Relaxed structures: TiN(001) on N-ended TaN(11−21) (ε-TaN structure)

The metal film is strained to fit the substrate, and the learned potential PET-MAD placed it. DFT then relaxed the substrate's upper half and the film's two nearest planes, with the rest of the film rigid.

The substrate's slab alone (30 N and 30 Ta atoms), relaxed in r2SCAN+rVV10:
60
Lattice="5.9465 0 0 1.6911 11.7721 0 0 0 27.6718" pbc="T T F"
N 3.052 0.586 5.503
Ta 0.936 1.137 5.503
N 5.776 2.947 5.5
Ta 5.533 5.121 5.502
N 3.898 6.472 5.503
Ta 1.782 7.023 5.503
N 6.622 8.833 5.5
Ta 6.379 11.007 5.502
N 1.604 5.009 5.946
N 2.45 10.895 5.946
Ta 4.017 2.227 6.273
Ta 4.863 8.114 6.273
Ta 0.992 3.452 7.27
Ta 3.235 5.393 7.268
Ta 1.837 9.338 7.27
Ta 4.081 11.279 7.268
N 1.209 1.311 7.514
N 5.324 4.874 7.514
N 2.055 7.197 7.514
N 6.17 10.76 7.514
N 3.093 3.297 7.776
N 3.938 9.183 7.776
Ta 5.368 0.669 8.24
Ta 6.213 6.555 8.24
Ta 2.4 1.805 9.216
Ta 4.664 3.767 9.216
Ta 3.246 7.691 9.216
Ta 5.51 9.653 9.216
N 0.802 3.241 9.424
N 3.469 5.553 9.424
N 1.648 9.127 9.424
N 4.315 11.439 9.424
N 4.484 1.687 9.768
N 5.33 7.573 9.768
Ta 1.688 4.902 10.216
Ta 2.537 10.786 10.211
Ta 3.852 0.139 11.135
Ta 6.116 2.103 11.133
Ta 4.68 6.028 11.14
Ta 6.956 7.988 11.133
N 4.85 3.913 11.334
N 5.707 9.799 11.336
N 2.237 1.573 11.394
N 3.071 7.457 11.383
N 5.905 0.074 11.77
N 6.734 5.963 11.772
Ta 3.103 3.222 12.216
Ta 3.93 9.123 12.151
Ta 1.652 0.2 13.043
Ta 6.037 4.24 13.107
Ta 2.473 6.075 13.059
Ta 6.912 10.109 13.134
N 4.499 5.861 13.295
N 5.373 11.697 13.291
Ta 5.003 1.403 13.611
N 2.073 4.228 13.581
Ta 5.869 7.308 13.618
N 2.959 10.106 13.556
N 4.839 3.191 14.201
N 5.88 9.046 14.341

The substrate's slab alone (30 N and 30 Ta atoms), relaxed in r2SCAN+rVV10:
60
Lattice="5.9465 0 0 1.6911 11.7721 0 0 0 27.6718" pbc="T T F"
N 3.052 0.586 5.503
Ta 0.936 1.137 5.503
N 5.776 2.947 5.5
Ta 5.533 5.121 5.502
N 3.898 6.472 5.503
Ta 1.782 7.023 5.503
N 6.622 8.833 5.5
Ta 6.379 11.007 5.502
N 1.604 5.009 5.946
N 2.45 10.895 5.946
Ta 4.017 2.227 6.273
Ta 4.863 8.114 6.273
Ta 0.992 3.452 7.27
Ta 3.235 5.393 7.268
Ta 1.837 9.338 7.27
Ta 4.081 11.279 7.268
N 1.209 1.311 7.514
N 5.324 4.874 7.514
N 2.055 7.197 7.514
N 6.17 10.76 7.514
N 3.093 3.297 7.776
N 3.938 9.183 7.776
Ta 5.368 0.669 8.24
Ta 6.213 6.555 8.24
Ta 2.4 1.805 9.216
Ta 4.664 3.767 9.216
Ta 3.246 7.691 9.216
Ta 5.51 9.653 9.216
N 0.802 3.241 9.424
N 3.469 5.553 9.424
N 1.648 9.127 9.424
N 4.315 11.439 9.424
N 4.484 1.687 9.768
N 5.33 7.573 9.768
Ta 1.689 4.9 10.219
Ta 2.535 10.787 10.219
Ta 3.845 0.139 11.139
Ta 6.112 2.103 11.135
Ta 4.69 6.025 11.139
Ta 6.958 7.989 11.135
N 4.857 3.913 11.339
N 5.702 9.8 11.339
N 2.229 1.566 11.388
N 3.075 7.452 11.388
N 5.895 0.076 11.774
N 6.741 5.962 11.774
Ta 3.085 3.231 12.165
Ta 3.931 9.117 12.165
Ta 1.643 0.186 13.054
Ta 6.051 4.229 13.135
Ta 2.489 6.072 13.054
Ta 6.897 10.115 13.135
N 4.514 5.833 13.3
N 5.36 11.72 13.3
Ta 5.023 1.413 13.617
N 2.099 4.216 13.565
Ta 5.869 7.299 13.617
N 2.944 10.102 13.565
N 4.994 3.162 14.317
N 5.84 9.048 14.317

The strained film alone (32 N and 32 Ti atoms), relaxed in r2SCAN+rVV10:
64
Lattice="5.9465 0 0 1.6911 11.7721 0 0 0 27.6718" pbc="T T F"
N 2.802 2.179 16.447
N 5.775 2.179 16.447
N 2.482 5.122 16.447
N 5.455 5.122 16.447
N 2.161 8.065 16.447
N 5.134 8.065 16.447
N 1.841 11.008 16.447
N 4.814 11.008 16.447
Ti 1.476 0.707 16.618
Ti 4.449 0.707 16.618
Ti 1.155 3.65 16.618
Ti 4.129 3.65 16.618
Ti 3.808 6.594 16.618
Ti 6.781 6.594 16.618
Ti 3.488 9.537 16.618
Ti 6.461 9.537 16.618
N 1.476 0.707 18.626
N 4.449 0.707 18.626
Ti 2.802 2.179 18.632
Ti 5.776 2.179 18.632
N 1.156 3.65 18.626
N 4.129 3.65 18.626
Ti 2.482 5.122 18.632
Ti 5.455 5.122 18.632
N 3.808 6.593 18.626
N 6.782 6.593 18.626
Ti 2.161 8.065 18.632
Ti 5.135 8.065 18.632
N 3.488 9.536 18.626
N 6.461 9.536 18.626
Ti 1.841 11.008 18.632
Ti 4.814 11.008 18.632
Ti 1.476 0.707 20.77
Ti 4.449 0.707 20.77
N 2.802 2.179 20.77
N 5.776 2.179 20.77
Ti 1.155 3.65 20.77
Ti 4.129 3.65 20.77
N 2.482 5.122 20.77
N 5.455 5.122 20.77
Ti 3.808 6.593 20.77
Ti 6.781 6.593 20.77
N 2.161 8.065 20.77
N 5.135 8.065 20.77
Ti 3.488 9.536 20.77
Ti 6.461 9.536 20.77
N 1.841 11.008 20.77
N 4.814 11.008 20.77
N 1.476 0.707 22.883
N 4.449 0.707 22.883
Ti 2.802 2.179 22.883
Ti 5.776 2.179 22.883
N 1.155 3.65 22.883
N 4.129 3.65 22.883
Ti 2.482 5.122 22.883
Ti 5.455 5.122 22.883
N 3.808 6.593 22.883
N 6.781 6.593 22.883
Ti 2.161 8.065 22.883
Ti 5.135 8.065 22.883
N 3.488 9.536 22.883
N 6.461 9.536 22.883
Ti 1.841 11.008 22.883
Ti 4.814 11.008 22.883
